Relaxed structures: P4/nmm BiOF(001) on Pnma SrTa2O6(001)

6 cells of BiOF(001) on 1 of SrTa2O6(001), with [100] along [010]; the film is strained by +2.2% and −1.6% in the plane and +0.0% along its normal. The learned potential PET-MAD placed the film on the substrate, for up to three pairs of terminations. DFT then relaxed up to 6 Å on each side of the interface, with the rest of the substrate held and the rest of the film rigid, and the same atoms of each slab alone.

The interface (36 Bi, 36 F, 120 O, 14 Sr and 28 Ta atoms), relaxed in r2SCAN+rVV10:
234
Lattice="7.6219 0 0 0 11.0044 0 0 0 50.4" pbc="T T F"
O 3.934 0.218 6.687
O 7.494 0.217 6.687
O 1.905 9.257 6.999
O 3.982 3.354 7.136
O 7.449 3.351 7.133
O 5.716 9.223 7.524
Ta 0.06 9.558 7.657
Ta 3.753 9.558 7.657
Sr 1.907 5.902 7.841
Ta 3.825 1.732 7.914
Ta 7.607 1.731 7.914
O 1.904 1.527 8.022
Sr 5.717 4.84 8.122
O 5.715 1.452 8.484
O 0.263 7.701 8.476
O 3.546 7.703 8.477
O 0.224 10.488 9.199
O 3.588 10.488 9.2
O 0.261 5.182 9.384
O 3.55 5.183 9.385
O 5.716 6.854 9.831
O 0.241 2.304 9.881
O 3.566 2.304 9.882
Ta 3.864 7.095 10.367
Ta 7.575 7.096 10.367
O 5.717 3.938 10.481
Sr 5.716 10.75 10.45
O 1.906 7.097 10.655
Sr 1.905 0.522 10.769
Ta 0.034 3.92 10.843
Ta 3.782 3.919 10.842
O 1.906 4.041 11.413
O 4.197 8.655 11.403
O 7.237 8.655 11.402
O 4.046 5.788 11.83
O 7.387 5.788 11.829
O 4.075 0.266 12.203
O 7.357 0.266 12.203
O 4.194 3.161 12.645
O 7.239 3.161 12.645
O 1.905 9.575 12.637
O 1.905 1.617 13.244
Sr 1.905 5.937 13.212
Ta 0.03 9.436 13.214
Ta 3.781 9.436 13.214
Ta 3.841 1.568 13.639
Ta 7.592 1.568 13.639
Sr 5.716 5.067 13.641
O 5.716 9.388 13.61
O 5.716 1.429 14.216
O 0.383 7.843 14.208
O 3.428 7.843 14.208
O 0.264 10.739 14.651
O 3.547 10.739 14.651
O 0.264 5.237 15.007
O 3.547 5.237 15.007
O 0.383 2.341 15.449
O 3.428 2.341 15.449
O 5.716 6.931 15.441
O 5.716 3.886 16.048
Ta 3.841 7.07 16.019
Ta 7.592 7.07 16.019
Sr 5.716 10.569 16.017
Sr 1.905 0.435 16.445
Ta 0.03 3.934 16.443
Ta 3.781 3.934 16.443
O 1.905 7.119 16.414
O 1.905 4.073 17.02
O 4.194 8.664 17.012
O 7.239 8.664 17.012
O 4.075 5.768 17.455
O 7.357 5.768 17.455
O 4.075 0.266 17.811
O 7.357 0.266 17.811
O 1.905 9.575 18.246
O 4.194 3.161 18.253
O 7.239 3.161 18.253
Sr 1.905 5.937 18.821
Ta 0.03 9.436 18.823
Ta 3.781 9.436 18.823
O 1.905 1.617 18.852
Ta 3.841 1.568 19.247
Ta 7.592 1.568 19.247
Sr 5.716 5.067 19.249
O 5.716 9.388 19.218
O 5.716 1.429 19.824
O 0.383 7.843 19.816
O 3.428 7.843 19.816
O 0.264 10.739 20.259
O 3.547 10.739 20.259
O 0.255 5.235 20.627
O 3.556 5.235 20.626
O 0.386 2.345 21.059
O 3.425 2.345 21.059
O 5.717 6.948 21.071
Ta 3.835 7.085 21.627
Ta 7.597 7.084 21.627
Sr 5.716 10.561 21.636
O 5.717 3.87 21.685
Sr 1.905 0.391 22.04
O 1.906 7.106 22.035
Ta 0.029 3.926 22.063
Ta 3.78 3.927 22.062
O 1.906 4.078 22.621
O 4.155 8.704 22.585
O 7.279 8.704 22.585
O 4.073 5.78 23.059
O 7.36 5.78 23.06
O 4.086 0.407 23.35
O 7.344 0.407 23.35
O 4.16 3.245 23.922
O 7.273 3.245 23.924
O 1.906 9.659 23.89
Sr 1.907 5.903 24.412
Ta 0.04 9.292 24.473
Ta 3.771 9.291 24.475
O 1.904 1.754 24.647
O 5.716 9.385 24.734
Ta 3.859 1.522 24.801
Ta 7.568 1.52 24.803
Sr 5.715 5.165 24.756
O 0.392 7.678 25.191
O 3.421 7.676 25.19
O 5.714 1.599 25.51
O 0.252 10.784 25.798
O 3.562 10.786 25.803
F 3.953 5.175 26.62
F 7.464 5.2 26.632
F 0.261 2.149 26.826
F 3.546 2.152 26.823
F 4.192 8.924 27.331
F 7.239 8.912 27.34
Bi 5.689 10.721 27.697
Bi 1.89 10.919 27.746
Bi 1.901 3.617 27.879
Bi 5.698 3.563 27.923
Bi 1.867 7.225 27.937
Bi 5.713 7.259 27.911
O 5.703 1.73 29.105
O 1.895 1.771 29.085
O 3.797 3.572 29.131
O 7.615 3.582 29.122
O 1.9 9.048 29.092
O 3.814 10.903 29.073
O 7.601 10.906 29.075
O 1.888 5.418 29.225
O 5.701 5.361 29.243
O 0.002 7.173 29.184
O 3.773 7.178 29.159
O 5.705 9.002 29.308
Bi 3.809 1.696 30.359
Bi 7.58 1.699 30.416
Bi 3.783 9.047 30.438
Bi 0.001 9.132 30.417
Bi 7.609 5.335 30.496
Bi 3.81 5.412 30.524
F 1.833 10.902 31.227
F 5.779 3.504 31.31
F 1.808 3.575 31.306
F 5.492 7.146 31.344
F 2.043 7.256 31.325
F 5.831 10.933 31.283
F 3.796 1.72 33.178
F 7.607 1.72 33.178
F 3.796 5.388 33.178
F 7.607 5.388 33.178
F 3.796 9.056 33.178
F 7.607 9.056 33.178
Bi 1.89 3.553 34.032
Bi 5.701 3.553 34.032
Bi 1.89 7.221 34.032
Bi 5.701 7.221 34.032
Bi 1.89 10.889 34.032
Bi 5.701 10.889 34.032
O 1.889 1.72 35.347
O 5.7 1.72 35.347
O 3.796 3.552 35.308
O 7.607 3.552 35.308
O 1.889 5.388 35.347
O 5.7 5.388 35.347
O 3.796 7.22 35.308
O 7.607 7.22 35.308
O 1.889 9.056 35.347
O 5.7 9.056 35.347
O 3.796 10.889 35.308
O 7.607 10.889 35.308
Bi 3.795 1.719 36.623
Bi 7.606 1.719 36.623
Bi 3.795 5.387 36.623
Bi 7.606 5.387 36.623
Bi 3.795 9.055 36.623
Bi 7.606 9.055 36.623
F 1.888 3.552 37.475
F 5.699 3.552 37.475
F 1.888 7.22 37.475
F 5.699 7.22 37.475
F 1.888 10.888 37.475
F 5.699 10.888 37.475
F 0.129 1.713 39.347
F 3.94 1.713 39.347
F 0.129 5.381 39.347
F 3.94 5.381 39.347
F 0.129 9.049 39.347
F 3.94 9.049 39.347
Bi 1.735 3.545 40.234
Bi 5.546 3.545 40.234
Bi 1.735 7.213 40.234
Bi 5.546 7.213 40.234
Bi 1.735 10.881 40.234
Bi 5.546 10.881 40.234
O 3.727 3.547 41.496
O 7.538 3.547 41.496
O 3.727 7.215 41.496
O 7.538 7.215 41.496
O 3.727 10.883 41.496
O 7.538 10.883 41.496
O 1.818 1.714 41.555
O 5.629 1.714 41.555
O 1.818 5.382 41.555
O 5.629 5.382 41.555
O 1.818 9.05 41.555
O 5.629 9.05 41.555
Bi 3.586 1.703 42.832
Bi 7.397 1.703 42.832
Bi 3.586 5.372 42.832
Bi 7.397 5.372 42.832
Bi 3.586 9.04 42.832
Bi 7.397 9.04 42.832
F 2.137 3.568 43.67
F 5.948 3.568 43.67
F 2.137 7.236 43.67
F 5.948 7.236 43.67
F 2.137 10.905 43.67
F 5.948 10.905 43.67

The strained slab of P4/nmm BiOF(001) alone (36 Bi, 36 F and 36 O atoms), relaxed in r2SCAN+rVV10:
108
Lattice="7.6219 0 0 0 11.0044 0 0 0 30.24" pbc="T T F"
F 0.223 1.724 6.815
F 4.032 1.724 6.814
F 0.222 5.393 6.816
F 4.032 5.393 6.816
F 0.223 9.06 6.815
F 4.033 9.059 6.815
Bi 1.693 3.554 7.634
Bi 5.504 3.553 7.634
Bi 1.694 7.221 7.633
Bi 5.506 7.22 7.634
Bi 1.694 10.89 7.633
Bi 5.505 10.889 7.633
O 3.735 3.553 8.905
O 7.546 3.554 8.906
O 3.737 7.221 8.905
O 7.548 7.223 8.905
O 3.737 10.889 8.905
O 7.548 10.891 8.907
O 1.833 1.721 8.958
O 5.646 1.72 8.958
O 1.836 5.389 8.958
O 5.647 5.388 8.958
O 1.836 9.057 8.957
O 5.647 9.056 8.957
Bi 3.656 1.719 10.224
Bi 7.468 1.721 10.224
Bi 3.658 5.387 10.223
Bi 7.468 5.388 10.224
Bi 3.658 9.055 10.223
Bi 7.469 9.057 10.223
F 2.02 3.556 11.089
F 5.831 3.556 11.09
F 2.023 7.223 11.091
F 5.831 7.225 11.089
F 2.02 10.889 11.09
F 5.832 10.892 11.091
F 3.795 1.719 12.971
F 7.606 1.719 12.971
F 3.795 5.388 12.971
F 7.606 5.388 12.971
F 3.795 9.056 12.971
F 7.606 9.056 12.971
Bi 1.889 3.552 13.825
Bi 5.7 3.552 13.825
Bi 1.889 7.221 13.825
Bi 5.7 7.221 13.825
Bi 1.889 10.889 13.825
Bi 5.7 10.889 13.825
O 1.888 1.719 15.14
O 5.699 1.719 15.14
O 3.795 3.551 15.101
O 7.606 3.551 15.101
O 1.888 5.387 15.14
O 5.699 5.387 15.14
O 3.795 7.22 15.101
O 7.606 7.22 15.101
O 1.888 9.055 15.14
O 5.699 9.055 15.14
O 3.795 10.888 15.101
O 7.606 10.888 15.101
Bi 3.794 1.718 16.416
Bi 7.605 1.718 16.416
Bi 3.794 5.386 16.416
Bi 7.605 5.386 16.416
Bi 3.794 9.054 16.416
Bi 7.605 9.054 16.416
F 1.887 3.551 17.268
F 5.698 3.551 17.268
F 1.887 7.219 17.268
F 5.698 7.219 17.268
F 1.887 10.887 17.268
F 5.698 10.887 17.268
F 0.128 1.712 19.14
F 3.939 1.712 19.14
F 0.128 5.38 19.14
F 3.939 5.38 19.14
F 0.128 9.048 19.14
F 3.939 9.048 19.14
Bi 1.734 3.544 20.027
Bi 5.545 3.544 20.027
Bi 1.734 7.213 20.027
Bi 5.545 7.213 20.027
Bi 1.734 10.881 20.027
Bi 5.545 10.881 20.027
O 1.817 1.713 21.348
O 5.628 1.713 21.348
O 3.726 3.546 21.289
O 7.537 3.546 21.289
O 1.817 5.381 21.348
O 5.628 5.381 21.348
O 3.726 7.214 21.289
O 7.537 7.214 21.289
O 1.817 9.049 21.348
O 5.628 9.049 21.348
O 3.726 10.882 21.289
O 7.537 10.882 21.289
Bi 3.585 1.703 22.625
Bi 7.396 1.703 22.625
Bi 3.585 5.371 22.625
Bi 7.396 5.371 22.625
Bi 3.585 9.039 22.625
Bi 7.396 9.039 22.625
F 2.136 3.567 23.463
F 5.947 3.567 23.463
F 2.136 7.236 23.463
F 5.947 7.236 23.463
F 2.136 10.904 23.463
F 5.947 10.904 23.463
